Relaxed point defects in KCuHfSe3 (P21/m)

Each is one defect in a periodic cell, named by the atoms that it adds and removes. Nearby atoms may have rearranged, and its site needn't be the most stable one. Unless it was free, the lattice is the bulk crystal's, which may come from another functional.

Se in place of one Hf atom (Cu8Hf7K8Se25, charge -1, atomic moments summing to 0.7 μB), loosely relaxed in r2SCAN:
48
Lattice="5.254 0 -8.8686 8.7261 -7.7677 -0.0593 -8.7261 -7.7677 0.0593" pbc="T T T"
Se 2.382 -10.706 -7.658
Se 6.088 -10.653 -7.589
Se 2.354 -6.827 -7.632
Se 6.069 -6.794 -7.589
Se 11.087 -6.801 -7.638
Se 2.339 -2.952 -7.62
Se 6.05 -2.977 -7.576
Se -2.678 -6.83 -7.512
Hf 4.215 -12.637 -7.393
Hf 4.204 -8.746 -7.425
Hf 4.172 -4.878 -7.395
Hf 4.162 -1.022 -7.405
K -0.171 -8.764 -6.622
K -0.18 -4.87 -6.627
K 8.564 -8.727 -6.547
K 8.572 -4.861 -6.544
Cu 3.037 -10.692 -5.322
Cu 2.986 -6.812 -5.294
Cu 2.992 -2.952 -5.292
Cu 3.049 -14.578 -5.245
Se 4.524 -12.625 -4.837
Se -4.244 -8.784 -4.768
Se 4.45 -8.74 -4.835
Se 4.43 -4.885 -4.806
Se 0.844 -10.635 -4.054
Se 0.782 -6.799 -4.073
Se 0.762 -2.964 -4.07
Se 9.661 -6.773 -4.047
Cu 2.34 -12.51 -3.586
Cu 2.266 -8.696 -3.566
Cu 2.228 -4.876 -3.562
Cu 2.262 -1.094 -3.636
K 5.419 -10.674 -2.38
K 5.444 -6.793 -2.276
K -3.351 -10.689 -2.215
K -3.445 -6.807 -2.181
Hf 1.191 -10.647 -1.469
Hf 1.028 -6.789 -1.495
Hf 0.987 -2.915 -1.478
Se 0.966 -14.554 -1.393
Se -0.755 -12.626 -1.275
Se 7.768 -8.911 -1.295
Se -0.823 -8.745 -1.294
Se -0.869 -4.901 -1.272
Se 3.02 -12.379 -1.231
Se -5.926 -8.786 -1.195
Se 2.913 -8.637 -1.228
Se 2.843 -4.851 -1.22

Se in place of one Hf atom (Cu8Hf7K8Se25, charge -3, atomic moments summing to 0.8 μB), loosely relaxed in r2SCAN:
48
Lattice="5.254 0 -8.8686 8.7261 -7.7677 -0.0593 -8.7261 -7.7677 0.0593" pbc="T T T"
Se 2.416 -10.68 -7.563
Se 2.351 -6.798 -7.588
Se 6.042 -6.793 -7.559
Se 11.158 -6.797 -7.562
Se 2.412 -2.91 -7.568
Hf 4.335 -12.668 -7.469
Se 6.12 -10.635 -7.476
Se 6.118 -2.957 -7.482
Hf 4.333 -0.92 -7.474
Hf 4.187 -8.74 -7.375
Se -2.608 -6.796 -7.37
Hf 4.18 -4.848 -7.378
K 8.68 -4.801 -6.759
K 8.675 -8.779 -6.732
K -0.138 -8.75 -6.584
K -0.136 -4.839 -6.58
Cu 2.969 -6.8 -5.25
Cu 3.031 -10.613 -5.234
Cu 3.028 -2.977 -5.238
Cu 2.992 -14.581 -5.092
Se 4.478 -12.61 -4.778
Se 4.448 -8.701 -4.775
Se 4.44 -4.897 -4.779
Se -4.233 -8.765 -4.729
Se 7.836 -6.768 -4.5
Se 0.809 -10.694 -3.993
Se 0.75 -6.797 -4.041
Se 0.8 -2.891 -3.997
Cu 2.212 -4.873 -3.551
Se 1.226 -14.562 -3.462
Cu 2.43 -12.404 -3.463
Cu 2.219 -8.715 -3.547
Cu 2.432 -1.18 -3.479
K 5.466 -10.626 -2.289
K -3.263 -10.738 -2.231
K 5.521 -6.793 -2.166
K -3.46 -6.798 -2.103
Hf 1.097 -10.783 -1.37
Hf 1.016 -6.797 -1.435
Hf 1.097 -2.806 -1.374
Se 7.911 -8.816 -1.263
Se -0.816 -12.539 -1.198
Se -0.844 -8.738 -1.238
Se 2.867 -8.671 -1.216
Se -0.844 -4.856 -1.243
Se 2.864 -4.913 -1.221
Se 3.038 -12.39 -1.13
Se -5.69 -8.964 -1.082

Se in place of one Hf atom (Cu8Hf7K8Se25, charge +1, atomic moments summing to 0.8 μB), relaxed in r2SCAN:
48
Lattice="5.254 0 -8.8686 8.7261 -7.7677 -0.0593 -8.7261 -7.7677 0.0593" pbc="T T T"
Se 2.353 -10.682 -7.666
Se 2.364 -6.796 -7.656
Se 2.356 -2.913 -7.666
Se 6.055 -10.677 -7.59
Se 6.066 -6.795 -7.604
Se 11.059 -6.797 -7.631
Se 6.058 -2.913 -7.587
Se -2.681 -6.794 -7.483
Hf 4.147 -12.606 -7.411
Hf 4.189 -8.727 -7.439
Hf 4.193 -4.871 -7.433
Hf 4.149 -0.992 -7.409
K -0.158 -8.739 -6.596
K 8.526 -8.734 -6.585
K 8.525 -4.855 -6.586
K -0.155 -4.849 -6.598
Cu 3.001 -10.655 -5.309
Cu 2.997 -6.777 -5.315
Cu 3.005 -2.92 -5.314
Cu 3.019 -14.561 -5.209
Se 4.477 -12.622 -4.836
Se -4.243 -8.732 -4.776
Se 4.436 -8.746 -4.843
Se 4.441 -4.84 -4.84
Se 0.821 -10.685 -4.052
Se 0.806 -6.796 -4.073
Se 9.651 -6.788 -4.05
Se 0.823 -2.902 -4.053
Cu 2.305 -12.547 -3.648
Cu 2.264 -8.722 -3.588
Cu 2.264 -4.879 -3.581
Cu 2.307 -1.049 -3.648
K 5.403 -10.672 -2.317
K 5.377 -6.798 -2.322
K -3.322 -10.689 -2.247
K -3.341 -6.794 -2.202
Hf 1.106 -10.669 -1.45
Hf 1.043 -6.792 -1.501
Hf 1.106 -2.917 -1.452
Se 0.959 -14.566 -1.307
Se -0.812 -12.669 -1.273
Se -0.827 -8.748 -1.314
Se 7.91 -8.693 -1.331
Se -0.825 -4.847 -1.308
Se 2.852 -12.625 -1.243
Se -5.868 -8.734 -1.186
Se 2.883 -8.727 -1.233
Se 2.883 -4.863 -1.228

K in place of one Se atom (Cu8Hf8K9Se23, charge +1), loosely relaxed in r2SCAN:
48
Lattice="5.254 0 -8.8686 8.7261 -7.7677 -0.0593 -8.7261 -7.7677 0.0593" pbc="T T T"
Se 2.49 -10.734 -7.685
Se 11.22 -6.8 -7.693
Se 2.49 -2.86 -7.685
Se 6.127 -10.64 -7.598
Se 2.408 -6.798 -7.624
Se 6.124 -2.956 -7.595
Se -2.486 -6.795 -7.508
Hf 4.308 -12.635 -7.391
Se 6.153 -6.796 -7.427
Hf 4.313 -0.959 -7.394
Hf 4.236 -8.751 -7.326
Hf 4.233 -4.846 -7.325
K 0.028 -8.89 -6.889
K 0.023 -4.7 -6.89
K 8.671 -8.756 -6.55
K 8.672 -4.83 -6.55
Cu 3.121 -14.574 -5.297
Cu 3.075 -10.718 -5.334
Cu 2.913 -6.798 -5.299
Cu 3.084 -2.877 -5.335
Se 4.546 -12.633 -4.795
Se 4.358 -8.723 -4.789
Se 4.366 -4.88 -4.792
Se -4.169 -8.739 -4.739
K -1.114 -6.802 -4.259
Se 0.925 -10.435 -4.075
Se 9.659 -6.798 -4.136
Se 0.942 -3.169 -4.071
Cu 2.289 -12.518 -3.624
Cu 2.297 -1.073 -3.624
Cu 2.101 -8.087 -3.418
Cu 2.112 -5.517 -3.413
K -3.268 -10.731 -2.259
K 5.458 -10.639 -2.318
K 5.419 -6.802 -2.288
K -3.508 -6.795 -1.936
Hf 1.096 -14.571 -1.506
Hf 1.1 -10.63 -1.505
Hf 1.106 -2.96 -1.502
Se 7.978 -8.745 -1.361
Se -0.741 -12.625 -1.3
Se 2.89 -12.573 -1.284
Se -0.782 -8.653 -1.322
Se -0.771 -4.944 -1.319
Se -5.825 -8.788 -1.224
Se 2.933 -8.757 -1.169
Hf 1.153 -6.804 -1.164
Se 2.931 -4.847 -1.158

K in place of one Se atom (Cu8Hf8K9Se23, charge +3), loosely relaxed in r2SCAN:
48
Lattice="5.254 0 -8.8686 8.7261 -7.7677 -0.0593 -8.7261 -7.7677 0.0593" pbc="T T T"
Se 2.405 -10.753 -7.703
Se 11.158 -6.799 -7.698
Se 2.404 -2.84 -7.695
Se 6.063 -10.641 -7.596
Se 6.063 -2.951 -7.595
Se -2.538 -6.793 -7.503
Se 2.348 -6.796 -7.486
Hf 4.258 -12.671 -7.392
Hf 4.135 -8.834 -7.403
Hf 4.136 -4.755 -7.403
Hf 4.261 -0.918 -7.393
Se 6.087 -6.798 -7.298
K -0.072 -8.92 -6.901
K -0.074 -4.671 -6.902
K 8.623 -8.73 -6.596
K 8.627 -4.861 -6.605
Cu 2.989 -10.767 -5.379
Cu 3.454 -6.795 -5.404
Cu 3.006 -2.832 -5.372
Cu 3.053 -14.572 -5.298
Se 4.472 -12.629 -4.791
Se 4.468 -8.814 -4.806
Se 4.48 -4.785 -4.805
Se -4.242 -8.738 -4.732
K -1.453 -6.794 -4.318
Se 0.727 -10.583 -4.093
Se 9.579 -6.797 -4.14
Se 0.747 -3.014 -4.093
Cu 2.21 -12.558 -3.627
Cu 2.222 -1.031 -3.625
Cu 2.497 -9.166 -3.513
Cu 2.508 -4.443 -3.507
K 5.442 -10.678 -2.277
K 5.413 -6.804 -2.298
K -3.28 -10.688 -2.219
K -3.578 -6.796 -1.83
Hf 1.038 -14.57 -1.518
Hf 1.005 -10.672 -1.479
Hf 1.012 -2.924 -1.479
Se -0.817 -12.638 -1.29
Se 2.822 -12.559 -1.287
Se 7.907 -8.732 -1.348
Se -0.834 -8.626 -1.341
Se -0.83 -4.965 -1.341
Se -5.899 -8.802 -1.225
Se 2.848 -8.695 -1.233
Se 2.851 -4.902 -1.222
Hf 1.042 -6.798 -0.903

K in place of one Se atom (Cu8Hf8K9Se23, charge -1), loosely relaxed in r2SCAN:
48
Lattice="5.254 0 -8.8686 8.7261 -7.7677 -0.0593 -8.7261 -7.7677 0.0593" pbc="T T T"
Se 2.513 -10.719 -7.68
Se 11.256 -6.805 -7.684
Se 2.469 -2.881 -7.668
Se 6.152 -10.619 -7.592
Se 2.349 -6.796 -7.607
Se 6.174 -2.967 -7.587
Se -2.484 -6.814 -7.52
Hf 4.328 -12.612 -7.411
Hf 4.255 -8.652 -7.353
Se 6.212 -6.79 -7.435
Hf 4.254 -4.901 -7.361
Hf 4.329 -1.048 -7.412
K 0.044 -8.899 -6.912
K 0.016 -4.705 -6.909
K 8.716 -8.749 -6.61
K 8.734 -4.833 -6.614
Cu 3.131 -14.564 -5.288
Cu 3.081 -10.706 -5.33
Cu 2.906 -6.79 -5.293
Cu 3.075 -2.882 -5.322
Se 4.557 -12.624 -4.788
Se 4.374 -8.71 -4.792
Se 4.382 -4.883 -4.799
Se -4.169 -8.746 -4.733
K -1.126 -6.809 -4.242
Se 0.919 -10.423 -4.073
Se 9.643 -6.801 -4.142
Se 0.924 -3.172 -4.07
Cu 2.276 -12.518 -3.624
Cu 2.285 -1.072 -3.62
Cu 2.095 -8.085 -3.422
Cu 2.103 -5.5 -3.424
K 5.418 -10.647 -2.276
K 5.429 -6.799 -2.266
K -3.286 -10.73 -2.224
K -3.562 -6.794 -1.914
Hf 1.088 -14.605 -1.494
Hf 1.088 -10.514 -1.466
Hf 1.086 -3.082 -1.469
Se 7.973 -8.768 -1.352
Se -0.731 -12.62 -1.292
Se 2.846 -12.565 -1.286
Se -0.828 -8.633 -1.32
Se -0.84 -4.95 -1.329
Se -5.854 -8.811 -1.221
Se 2.966 -8.729 -1.184
Hf 1.129 -6.766 -1.155
Se 2.988 -4.862 -1.177

K in place of one Se atom (Cu8Hf8K9Se23, charge +2, atomic moments summing to 0.6 μB), loosely relaxed in r2SCAN:
48
Lattice="5.254 0 -8.8686 8.7261 -7.7677 -0.0593 -8.7261 -7.7677 0.0593" pbc="T T T"
Se 2.467 -10.746 -7.701
Se 11.202 -6.799 -7.702
Se 2.466 -2.85 -7.693
Se 6.115 -10.632 -7.585
Se 2.392 -6.797 -7.609
Se 6.113 -2.957 -7.581
Se -2.497 -6.797 -7.509
Hf 4.292 -12.649 -7.405
Hf 4.206 -8.784 -7.365
Se 6.126 -6.799 -7.383
Hf 4.206 -4.809 -7.367
Hf 4.294 -0.944 -7.403
K -0.005 -8.908 -6.919
K -0.008 -4.682 -6.924
K 8.659 -8.76 -6.525
K 8.659 -4.829 -6.528
Cu 3.056 -10.735 -5.351
Cu 3.101 -14.571 -5.299
Cu 2.988 -6.798 -5.316
Cu 3.069 -2.864 -5.344
Se 4.529 -12.63 -4.807
Se 4.339 -8.744 -4.792
Se 4.35 -4.86 -4.794
Se -4.191 -8.737 -4.745
K -1.085 -6.785 -4.265
Se 0.928 -10.396 -4.07
Se 9.645 -6.799 -4.134
Se 0.943 -3.21 -4.062
Cu 2.28 -12.524 -3.641
Cu 2.286 -1.074 -3.636
Cu 2.248 -8.195 -3.404
Cu 2.274 -5.413 -3.399
K -3.261 -10.721 -2.26
K 5.463 -10.649 -2.316
K 5.463 -6.805 -2.295
K -3.517 -6.798 -1.945
Hf 1.101 -14.567 -1.5
Hf 1.089 -10.641 -1.49
Hf 1.095 -2.962 -1.485
Se 7.988 -8.751 -1.37
Se -0.746 -12.622 -1.311
Se 2.891 -12.565 -1.299
Se -0.767 -8.632 -1.323
Se -0.768 -4.964 -1.32
Se -5.835 -8.798 -1.233
Se 2.933 -8.736 -1.14
Hf 1.168 -6.796 -1.07
Se 2.944 -4.866 -1.127

K in place of one Hf atom (Cu8Hf7K9Se24, charge -3), loosely relaxed in r2SCAN:
48
Lattice="5.254 0 -8.8686 8.7261 -7.7677 -0.0593 -8.7261 -7.7677 0.0593" pbc="T T T"
Se 11.16 -6.793 -7.805
Se 2.374 -10.658 -7.585
Se 2.348 -6.795 -7.636
Se 6.06 -6.79 -7.571
Se 2.368 -2.937 -7.581
Se 6.098 -10.627 -7.544
Se 6.099 -2.963 -7.548
Hf 4.256 -12.645 -7.418
Hf 4.179 -8.745 -7.398
Hf 4.18 -4.842 -7.398
Hf 4.246 -0.946 -7.419
Se -2.653 -6.795 -7.162
K -0.147 -8.754 -6.672
K 8.638 -8.716 -6.656
K 8.643 -4.86 -6.659
K -0.148 -4.831 -6.665
Cu 2.968 -14.578 -5.376
Cu 2.97 -10.611 -5.251
Cu 2.94 -6.797 -5.292
Cu 2.97 -2.978 -5.247
Se 4.377 -12.586 -4.817
Se -4.337 -8.782 -4.757
Se 4.432 -8.691 -4.805
Se 4.426 -4.905 -4.804
Se 9.568 -6.785 -4.322
Se 0.733 -10.596 -4.054
Se 0.738 -6.792 -4.074
Se 0.726 -2.982 -4.055
Cu 2.178 -12.531 -3.608
Cu 2.214 -8.696 -3.567
Cu 2.209 -4.886 -3.567
Cu 2.18 -1.048 -3.623
K -3.259 -10.702 -2.369
K 5.476 -10.669 -2.442
K 5.563 -6.797 -2.286
K -3.503 -6.796 -2.221
Hf 1.081 -10.694 -1.465
Hf 1.019 -6.799 -1.482
Hf 1.08 -2.903 -1.467
K 1.166 -14.562 -1.309
Se 3.061 -12.268 -1.287
Se 7.828 -8.95 -1.28
Se -0.86 -8.689 -1.257
Se -0.861 -4.906 -1.257
Se -0.903 -12.409 -1.219
Se -5.674 -9.087 -1.23
Se 2.872 -8.645 -1.242
Se 2.869 -4.944 -1.242

K in place of one Hf atom (Cu8Hf7K9Se24, charge -2, atomic moments summing to 0.8 μB), relaxed in r2SCAN:
48
Lattice="5.254 0 -8.8686 8.7261 -7.7677 -0.0593 -8.7261 -7.7677 0.0593" pbc="T T T"
Se 11.143 -6.783 -7.772
Se 2.379 -10.668 -7.611
Se 6.091 -10.635 -7.561
Se 2.335 -6.805 -7.639
Se 6.054 -6.795 -7.57
Se 2.364 -2.932 -7.584
Hf 4.253 -12.648 -7.488
Se 6.07 -2.953 -7.513
Hf 4.173 -8.741 -7.423
Hf 4.157 -4.863 -7.393
Hf 4.232 -0.959 -7.442
Se -2.675 -6.8 -7.134
K -0.15 -8.761 -6.654
K 8.618 -8.721 -6.688
K 8.622 -4.873 -6.687
K -0.153 -4.836 -6.653
Cu 2.982 -14.466 -5.319
Cu 2.963 -10.591 -5.27
Cu 2.926 -6.791 -5.293
Cu 2.949 -2.965 -5.243
Se 4.406 -12.548 -4.849
Se 4.421 -8.697 -4.821
Se 4.4 -4.896 -4.8
Se -4.4 -8.732 -4.741
Se 9.604 -6.825 -4.292
Se 0.765 -10.655 -4.064
Se 0.729 -6.798 -4.07
Se 0.711 -2.95 -4.027
Cu 2.223 -12.598 -3.669
Cu 2.203 -8.704 -3.58
Cu 2.187 -4.879 -3.565
Cu 2.189 -1.072 -3.565
K -3.236 -10.706 -2.398
K 5.51 -10.634 -2.442
K 5.527 -6.791 -2.272
K -3.463 -6.797 -2.206
Hf 1.107 -10.694 -1.453
Hf 1.016 -6.798 -1.476
Hf 1.069 -2.913 -1.424
K 1.231 -14.566 -1.253
Se -0.876 -12.434 -1.256
Se 3.09 -12.261 -1.322
Se 7.839 -8.915 -1.272
Se -0.849 -8.706 -1.279
Se 2.871 -8.646 -1.253
Se -0.864 -4.898 -1.25
Se -5.653 -9.123 -1.21
Se 2.858 -4.94 -1.241

Cu in place of one Se atom (Cu9Hf8K8Se23, charge +1), loosely relaxed in r2SCAN:
48
Lattice="5.254 0 -8.8686 8.7261 -7.7677 -0.0593 -8.7261 -7.7677 0.0593" pbc="T T T"
Se 2.337 -10.688 -7.678
Se 11.07 -6.798 -7.728
Se 2.335 -2.908 -7.678
Se 6.027 -10.663 -7.603
Se 2.315 -6.795 -7.6
Se 6.026 -2.929 -7.604
Se -2.672 -6.795 -7.536
Se 6.063 -6.795 -7.463
Hf 4.164 -12.637 -7.423
Hf 4.12 -8.77 -7.401
Hf 4.12 -4.822 -7.4
Hf 4.165 -0.957 -7.428
K -0.186 -8.755 -6.621
K 8.577 -8.755 -6.611
K -0.189 -4.834 -6.626
K 8.579 -4.834 -6.614
Cu 2.98 -14.571 -5.326
Cu 2.965 -10.694 -5.332
Cu 2.969 -2.899 -5.334
Cu 2.903 -6.794 -5.227
Se 4.405 -12.621 -4.842
Se -4.314 -8.75 -4.786
Se 4.37 -8.723 -4.829
Se 4.375 -4.876 -4.83
Se 0.762 -10.617 -4.057
Se 9.522 -6.797 -4.13
Se 0.774 -2.98 -4.058
Cu 0.901 -6.798 -3.845
Cu 2.21 -12.592 -3.598
Cu 2.261 -8.78 -3.574
Cu 2.27 -4.82 -3.569
Cu 2.218 -0.998 -3.598
K -3.326 -10.676 -2.271
K 5.398 -10.691 -2.329
K 5.37 -6.799 -2.306
K -3.402 -6.798 -2.243
Hf 1.026 -14.567 -1.496
Hf 1.052 -10.68 -1.477
Hf 1.054 -2.915 -1.478
Se 7.886 -8.75 -1.374
Se -0.84 -12.616 -1.308
Se 2.851 -12.612 -1.255
Se -0.825 -8.669 -1.325
Se -0.823 -4.928 -1.324
Se -5.872 -8.749 -1.194
Se 2.864 -8.747 -1.219
Hf 1.04 -6.798 -1.164
Se 2.865 -4.853 -1.213

Cu in place of one Se atom (Cu9Hf8K8Se23, charge +3), loosely relaxed in r2SCAN:
48
Lattice="5.254 0 -8.8686 8.7261 -7.7677 -0.0593 -8.7261 -7.7677 0.0593" pbc="T T T"
Se 6.053 -10.696 -7.572
Se 2.249 -10.54 -7.585
Se 2.343 -6.801 -7.628
Se 11.15 -6.795 -7.634
Se 2.248 -3.052 -7.592
Se 6.055 -2.898 -7.569
Se 6.11 -6.792 -7.535
Hf 4.004 -12.293 -7.359
Hf 4.208 -8.641 -7.372
Hf 4.203 -4.95 -7.367
Hf 3.996 -1.302 -7.357
K 8.495 -8.79 -6.527
K 8.499 -4.796 -6.531
K -0.262 -8.693 -6.416
K -0.256 -4.888 -6.412
Cu 3.423 -14.563 -5.408
Cu 3.002 -6.8 -5.289
Cu 2.97 -10.605 -5.238
Cu 2.953 -2.992 -5.24
Se 4.556 -12.538 -4.883
Se -4.18 -8.829 -4.824
Se 4.457 -8.727 -4.806
Se 4.451 -4.865 -4.801
Se 9.798 -6.795 -4.257
Se 0.852 -10.68 -3.965
Se 0.846 -6.794 -3.999
Se 0.841 -2.91 -3.96
Cu 2.401 -12.557 -3.576
Cu 2.392 -1.036 -3.58
Cu 2.292 -8.716 -3.506
Cu 2.286 -4.871 -3.501
K 5.386 -6.797 -2.423
K 5.48 -10.677 -2.308
K -3.2 -6.8 -2.282
K -3.253 -10.686 -2.24
Hf 1.255 -14.562 -1.749
Hf 1.21 -10.605 -1.418
Hf 1.082 -6.8 -1.434
Hf 1.21 -2.987 -1.414
Se -0.7 -12.63 -1.264
Se 8.029 -8.731 -1.32
Se 2.957 -12.65 -1.188
Se -0.762 -8.754 -1.241
Se 2.972 -8.712 -1.167
Se 2.97 -4.879 -1.164
Se -0.757 -4.841 -1.238
Se -5.768 -8.71 -1.134
Cu -0.981 -14.565 -0.078

Cu in place of one Se atom (Cu9Hf8K8Se23, charge -1, atomic moments summing to 1.3 μB), loosely relaxed in r2SCAN:
48
Lattice="5.254 0 -8.8686 8.7261 -7.7677 -0.0593 -8.7261 -7.7677 0.0593" pbc="T T T"
Se 2.393 -10.671 -7.671
Se 11.139 -6.8 -7.724
Se 2.372 -2.925 -7.656
Se 6.092 -10.668 -7.6
Se -2.648 -6.803 -7.551
Se 2.318 -6.802 -7.589
Se 6.099 -2.922 -7.585
Se 6.149 -6.792 -7.466
Hf 4.203 -12.591 -7.423
Hf 4.214 -8.657 -7.445
Hf 4.215 -4.923 -7.445
Hf 4.202 -1.041 -7.422
K 8.636 -8.758 -6.652
K 8.647 -4.83 -6.65
K -0.12 -8.758 -6.64
K -0.135 -4.838 -6.628
Cu 3.017 -14.565 -5.321
Cu 3.013 -10.684 -5.328
Cu 3.006 -2.9 -5.316
Cu 2.922 -6.798 -5.207
Se 4.446 -12.619 -4.833
Se -4.272 -8.746 -4.774
Se 4.44 -8.719 -4.843
Se 4.431 -4.877 -4.837
Se 0.802 -10.609 -4.066
Se 9.536 -6.802 -4.13
Se 0.807 -2.978 -4.058
Cu 0.907 -6.808 -3.847
Cu 2.228 -12.598 -3.611
Cu 2.318 -8.771 -3.584
Cu 2.309 -4.833 -3.578
Cu 2.249 -0.988 -3.601
K 5.383 -10.682 -2.301
K 5.37 -6.799 -2.308
K -3.329 -10.687 -2.249
K -3.372 -6.799 -2.203
Hf 1.052 -14.584 -1.485
Hf 1.054 -10.634 -1.458
Hf 1.049 -2.971 -1.454
Se 7.903 -8.755 -1.368
Se -0.816 -12.618 -1.303
Se 2.858 -12.62 -1.27
Se -0.828 -8.712 -1.32
Se -0.843 -4.873 -1.306
Se 2.893 -8.753 -1.219
Se -5.861 -8.744 -1.195
Hf 1.057 -6.784 -1.241
Se 2.903 -4.849 -1.223

Cu in place of one Se atom (Cu9Hf8K8Se23, charge +2, atomic moments summing to 0.5 μB), relaxed in r2SCAN:
48
Lattice="5.254 0 -8.8686 8.7261 -7.7677 -0.0593 -8.7261 -7.7677 0.0593" pbc="T T T"
Cu 4.554 -14.566 -8.739
Se 11.157 -6.797 -7.678
Se 6.076 -10.679 -7.568
Se 2.292 -10.576 -7.594
Se 2.351 -6.799 -7.625
Se 2.289 -3.02 -7.599
Se 6.071 -2.911 -7.565
Se 6.106 -6.794 -7.542
Hf 4.207 -8.658 -7.364
Hf 4.205 -4.933 -7.363
Hf 4.08 -12.36 -7.347
Hf 4.074 -1.23 -7.342
K 8.552 -8.761 -6.58
K 8.553 -4.825 -6.584
K -0.256 -8.681 -6.481
K -0.252 -4.903 -6.468
Cu 3.261 -14.561 -5.363
Cu 3.002 -6.799 -5.285
Cu 3.002 -10.631 -5.249
Cu 2.989 -2.965 -5.247
Se 4.547 -12.579 -4.849
Se -4.192 -8.784 -4.788
Se 4.461 -8.722 -4.797
Se 4.456 -4.872 -4.796
Se 9.719 -6.791 -4.219
Se 0.848 -10.684 -4.004
Se 0.832 -6.797 -4.013
Se 0.836 -2.908 -4
Cu 2.367 -12.578 -3.575
Cu 2.352 -1.013 -3.581
Cu 2.279 -8.727 -3.524
Cu 2.274 -4.864 -3.523
K 5.46 -10.669 -2.294
K -3.23 -6.8 -2.264
K 5.415 -6.796 -2.341
K -3.272 -10.694 -2.225
Hf 1.245 -14.563 -1.683
Hf 1.156 -10.635 -1.441
Hf 1.078 -6.797 -1.443
Hf 1.153 -2.961 -1.437
Se -0.743 -12.642 -1.291
Se 7.983 -8.721 -1.346
Se 2.947 -12.636 -1.193
Se -0.777 -8.751 -1.25
Se 2.937 -8.722 -1.185
Se 2.936 -4.869 -1.186
Se -0.78 -4.846 -1.248
Se -5.781 -8.725 -1.14

Cu in place of one Hf atom (Cu9Hf7K8Se24, charge -3), loosely relaxed in r2SCAN:
48
Lattice="5.254 0 -8.8686 8.7261 -7.7677 -0.0593 -8.7261 -7.7677 0.0593" pbc="T T T"
Se -2.67 -6.798 -7.691
Se 11.094 -6.809 -7.7
Se 2.373 -10.693 -7.599
Se 6.089 -10.671 -7.573
Se 2.357 -6.823 -7.622
Se 6.067 -6.818 -7.574
Se 2.357 -2.95 -7.607
Se 6.083 -2.97 -7.577
Hf 4.252 -12.689 -7.454
Hf 4.23 -0.959 -7.52
Hf 4.18 -8.773 -7.41
Hf 4.182 -4.858 -7.417
K -0.191 -8.75 -6.686
K -0.184 -4.882 -6.62
K 8.615 -8.707 -6.492
K 8.61 -4.91 -6.497
Cu 2.96 -14.579 -5.266
Cu 3.04 -10.667 -5.28
Cu 2.994 -6.823 -5.289
Cu 3.01 -2.962 -5.279
Se 4.483 -12.636 -4.857
Se -4.249 -8.761 -4.833
Se 4.478 -8.732 -4.814
Se 4.456 -4.903 -4.818
Se 0.822 -10.631 -4.068
Se 0.781 -6.822 -4.072
Se 0.799 -2.988 -4.06
Se 9.619 -6.821 -3.98
Cu 2.278 -12.561 -3.599
Cu 2.265 -8.713 -3.56
Cu 2.25 -4.912 -3.567
Cu 2.286 -1.075 -3.59
K -3.407 -10.665 -2.285
K 5.416 -10.705 -2.338
K -3.516 -6.84 -2.194
K 5.485 -6.823 -2.246
Cu 0.999 -13.719 -1.531
Hf 1.067 -10.774 -1.465
Hf 1.041 -6.813 -1.478
Hf 1.071 -2.825 -1.462
Se -0.992 -12.434 -1.303
Se 7.823 -8.9 -1.35
Se -0.844 -8.727 -1.267
Se -0.848 -4.916 -1.269
Se 3.01 -12.436 -1.211
Se -5.795 -8.919 -1.172
Se 2.864 -8.704 -1.22
Se 2.86 -4.92 -1.226

Cu in place of one Hf atom (Cu9Hf7K8Se24, charge -2, atomic moments summing to 0.8 μB), loosely relaxed in r2SCAN:
48
Lattice="5.254 0 -8.8686 8.7261 -7.7677 -0.0593 -8.7261 -7.7677 0.0593" pbc="T T T"
Se -2.674 -6.785 -7.702
Se 11.076 -6.81 -7.677
Se 2.358 -10.695 -7.606
Se 6.085 -10.684 -7.582
Se 2.361 -6.822 -7.631
Se 6.058 -6.815 -7.575
Se 6.078 -2.956 -7.578
Se 2.35 -2.945 -7.616
Hf 4.219 -0.976 -7.57
Hf 4.226 -12.674 -7.49
Hf 4.177 -8.773 -7.42
Hf 4.176 -4.866 -7.424
K -0.193 -8.739 -6.672
K -0.185 -4.876 -6.599
K 8.593 -8.709 -6.534
K 8.588 -4.901 -6.532
Cu 3.041 -10.655 -5.291
Cu 2.993 -6.823 -5.295
Cu 3.016 -2.965 -5.288
Cu 2.957 -14.551 -5.206
Se 4.475 -12.649 -4.869
Se -4.271 -8.73 -4.849
Se 4.472 -8.741 -4.821
Se 4.452 -4.896 -4.827
Se 0.831 -10.669 -4.068
Se 0.783 -6.816 -4.072
Se 0.822 -2.922 -4.057
Se 9.668 -6.797 -3.903
Cu 2.327 -12.535 -3.581
Cu 2.262 -8.715 -3.568
Cu 2.249 -4.9 -3.574
Cu 2.325 -1.065 -3.581
K -3.393 -10.673 -2.296
K 5.412 -10.712 -2.326
K -3.47 -6.844 -2.183
K 5.441 -6.827 -2.245
Cu 0.998 -13.812 -1.455
Hf 1.058 -10.766 -1.458
Hf 1.039 -6.812 -1.477
Se 7.818 -8.885 -1.363
Hf 1.084 -2.828 -1.44
Se -0.979 -12.47 -1.323
Se -0.843 -8.728 -1.276
Se -0.841 -4.909 -1.271
Se 2.99 -12.468 -1.205
Se -5.773 -8.924 -1.158
Se 2.858 -8.727 -1.224
Se 2.857 -4.921 -1.228
